Relaxed structures: Ccce AuSn4(010) on P-4m2 CdZnTe2(100) [zincblende (110)]

2 cells of AuSn4(010) on 3 of CdZnTe2(100), with [001] along [001]; the film is strained by +1.7% and −2.1% in the plane and +0.5% along its normal. The learned potential PET-MAD placed the film on the substrate, for up to three pairs of terminations. DFT then relaxed up to 6 Å on each side of the interface, with the rest of the substrate held and the rest of the film rigid, and the same atoms of each slab alone.

The interface (8 Au, 15 Cd, 32 Sn, 30 Te and 15 Zn atoms), relaxed in r2SCAN+rVV10:
100
Lattice="0 6.3806 0 -13.2915 0 0 0 0 46.08" pbc="T T F"
Te -8.863 1.645 6.808
Te -4.432 1.645 6.808
Te -0.002 1.645 6.808
Zn -11.079 2.778 7.597
Zn -6.649 2.778 7.597
Zn -2.219 2.778 7.597
Cd -13.29 0.088 9.152
Cd -8.86 0.088 9.152
Cd -4.429 0.088 9.152
Te -11.077 4.718 9.321
Te -6.646 4.718 9.321
Te -2.216 4.718 9.321
Te -8.861 1.727 11.476
Te -4.431 1.727 11.476
Te 0 1.727 11.476
Zn -11.076 3.19 11.476
Zn -6.646 3.19 11.476
Zn -2.215 3.19 11.476
Cd -8.861 0 13.691
Cd -4.431 0 13.691
Cd 0 0 13.691
Te -11.076 4.653 13.691
Te -6.646 4.653 13.691
Te -2.215 4.653 13.691
Te -8.861 1.727 15.907
Te -4.431 1.727 15.907
Te 0 1.727 15.907
Zn -11.076 3.19 15.907
Zn -6.646 3.19 15.907
Zn -2.215 3.19 15.907
Cd -8.861 0 18.122
Cd -4.431 0 18.122
Cd 0 0 18.122
Te -11.076 4.653 18.122
Te -6.646 4.653 18.122
Te -2.215 4.653 18.122
Te -8.861 1.727 20.337
Te -4.431 1.727 20.337
Te 0 1.727 20.337
Zn -11.076 3.19 20.337
Zn -6.646 3.19 20.337
Zn -2.215 3.19 20.337
Te -11.118 4.68 22.511
Te -6.641 4.713 22.474
Te -2.205 4.679 22.529
Cd -4.399 0.033 22.586
Cd -0.013 0.083 22.645
Cd -8.901 6.374 22.553
Zn -6.685 3.149 24.552
Zn -11.07 3.261 24.738
Te -8.894 1.711 24.766
Te -4.456 1.722 24.829
Zn -2.253 3.248 24.752
Te -0.016 1.839 24.871
Te -10.99 4.984 26.741
Te -2.253 4.891 26.829
Te -6.728 4.329 26.86
Cd -4.721 6.33 27.024
Cd -8.495 0.203 27.134
Cd -0.005 0.254 27.219
Au -6.905 2.121 28.816
Au -0.177 2.067 29.428
Sn -11.46 3.858 29.418
Sn -2.161 3.872 29.648
Sn -5.04 0.422 29.96
Sn -11.596 0.275 30.119
Sn -8.691 0.419 30.077
Sn -5.095 3.799 30.141
Sn -2.132 0.358 30.204
Sn -8.633 3.832 30.151
Sn -12.475 3.159 32.706
Sn -2.486 4.117 32.804
Sn -8.034 1.063 32.896
Sn -1.401 1.092 32.939
Sn -5.819 3.125 32.908
Sn -4.713 6.277 32.881
Sn -9.246 4.189 32.958
Sn -11.422 6.279 32.99
Au -10.318 2.056 34.432
Au -3.672 2.056 34.432
Au -6.996 5.244 34.393
Au -0.35 5.244 34.393
Sn -12.535 1.01 35.94
Sn -5.89 1.01 35.94
Sn -8.102 3.108 35.944
Sn -1.457 3.108 35.944
Sn -11.437 4.215 35.974
Sn -4.791 4.215 35.974
Sn -9.198 6.284 35.969
Sn -2.552 6.284 35.969
Sn -12.237 0.616 38.834
Sn -8.443 0.64 38.773
Sn -5.591 0.616 38.834
Sn -1.797 0.64 38.773
Sn -12.201 3.457 38.777
Sn -8.402 3.471 38.843
Sn -5.555 3.457 38.777
Sn -1.756 3.471 38.843
Au -10.318 5.237 39.234
Au -3.672 5.237 39.234

The strained slab of Ccce AuSn4(010) alone (8 Au and 32 Sn atoms), relaxed in r2SCAN+rVV10:
40
Lattice="0 6.3806 0 -13.2915 0 0 0 0 23.04" pbc="T T F"
Au -7.036 1.997 6.682
Au -0.39 1.996 6.682
Sn -11.777 0.236 7.124
Sn -5.131 0.236 7.124
Sn -8.94 3.756 7.128
Sn -2.294 3.756 7.128
Sn -8.917 0.226 7.225
Sn -2.271 0.226 7.225
Sn -11.801 3.767 7.229
Sn -5.155 3.767 7.229
Sn -8.147 0.96 10.01
Sn -1.501 0.96 10.01
Sn -12.565 3.041 10.014
Sn -5.919 3.042 10.014
Sn -9.262 4.139 10.007
Sn -2.616 4.139 10.007
Sn -11.452 6.244 10.005
Sn -4.806 6.244 10.005
Au -10.355 2.001 11.545
Au -3.71 2.001 11.545
Au -7.034 5.189 11.506
Au -0.388 5.189 11.506
Sn -12.573 0.955 13.053
Sn -5.928 0.955 13.053
Sn -8.14 3.053 13.058
Sn -1.495 3.053 13.058
Sn -11.475 4.161 13.087
Sn -4.829 4.161 13.087
Sn -9.236 6.229 13.082
Sn -2.59 6.229 13.082
Sn -12.275 0.561 15.947
Sn -8.481 0.585 15.886
Sn -5.629 0.561 15.947
Sn -1.835 0.585 15.886
Sn -12.239 3.402 15.89
Sn -5.593 3.402 15.89
Sn -8.44 3.417 15.956
Sn -1.794 3.417 15.956
Au -10.356 5.182 16.348
Au -3.71 5.182 16.348

The interface (8 Au, 15 Cd, 32 Sn, 30 Te and 15 Zn atoms), relaxed in r2SCAN+rVV10:
100
Lattice="0 6.3806 0 -13.2915 0 0 0 0 46.08" pbc="T T F"
Te -11.08 4.465 6.85
Te -6.65 4.465 6.85
Te -2.219 4.465 6.85
Cd -8.865 5.92 7.569
Cd -4.434 5.92 7.569
Cd -0.004 5.92 7.569
Te -8.864 1.747 9.215
Te -4.434 1.747 9.215
Te -0.003 1.747 9.215
Zn -11.079 3.23 9.156
Zn -6.648 3.23 9.156
Zn -2.218 3.23 9.156
Cd -8.861 0 11.419
Cd -4.431 0 11.419
Cd 0 0 11.419
Te -11.076 4.653 11.419
Te -6.646 4.653 11.419
Te -2.215 4.653 11.419
Te -8.861 1.727 13.635
Te -4.431 1.727 13.635
Te 0 1.727 13.635
Zn -11.076 3.19 13.635
Zn -6.646 3.19 13.635
Zn -2.215 3.19 13.635
Cd -8.861 0 15.85
Cd -4.431 0 15.85
Cd 0 0 15.85
Te -11.076 4.653 15.85
Te -6.646 4.653 15.85
Te -2.215 4.653 15.85
Te -8.861 1.727 18.065
Te -4.431 1.727 18.065
Te 0 1.727 18.065
Zn -11.076 3.19 18.065
Zn -6.646 3.19 18.065
Zn -2.215 3.19 18.065
Cd -8.861 0 20.28
Cd -4.431 0 20.28
Cd 0 0 20.28
Te -11.076 4.653 20.28
Te -6.646 4.653 20.28
Te -2.215 4.653 20.28
Te -4.442 1.725 22.499
Te -0.015 1.731 22.489
Te -8.864 1.753 22.458
Zn -11.094 3.19 22.485
Zn -6.642 3.205 22.506
Zn -2.231 3.194 22.513
Cd -8.866 6.368 24.614
Cd -4.455 0.001 24.717
Te -6.661 4.641 24.739
Te -11.087 4.654 24.685
Te -2.241 4.688 24.739
Cd -0.018 6.364 24.686
Te -0.071 1.798 26.836
Zn -10.973 3.046 26.765
Zn -6.8 3.005 26.826
Te -8.889 1.465 26.947
Te -4.416 1.808 26.884
Zn -2.232 3.419 27.095
Au -2.282 5.157 29.119
Sn -10.945 3.688 29.41
Sn -0.373 0.642 29.576
Sn -4.148 0.671 29.615
Sn -6.964 3.655 29.609
Sn -10.833 0.875 30.136
Sn -0.439 3.494 30.108
Au -8.977 5.345 30.073
Sn -7.013 0.807 30.184
Sn -4.141 3.538 30.185
Sn -1.21 0.148 32.729
Sn -6.763 3.189 32.691
Sn -10.132 4.336 32.695
Sn -4.518 1.053 32.782
Sn -7.868 0.045 32.926
Sn -11.296 1.196 32.94
Sn -3.438 4.449 32.88
Sn -0.143 3.278 32.972
Au -9.015 2.21 34.368
Au -2.369 2.21 34.368
Au -12.337 5.403 34.407
Au -5.691 5.403 34.407
Sn -10.122 0.074 35.919
Sn -3.476 0.074 35.919
Sn -6.811 1.182 35.949
Sn -0.165 1.182 35.949
Sn -11.217 3.25 35.944
Sn -4.571 3.25 35.944
Sn -7.909 4.357 35.914
Sn -1.263 4.357 35.914
Sn -10.463 3.987 38.748
Sn -3.817 3.987 38.748
Sn -10.422 0.438 38.818
Sn -7.575 0.423 38.751
Sn -3.776 0.438 38.818
Sn -0.929 0.423 38.751
Sn -7.611 3.963 38.808
Sn -0.965 3.963 38.808
Au -12.337 2.203 39.209
Au -5.691 2.203 39.209
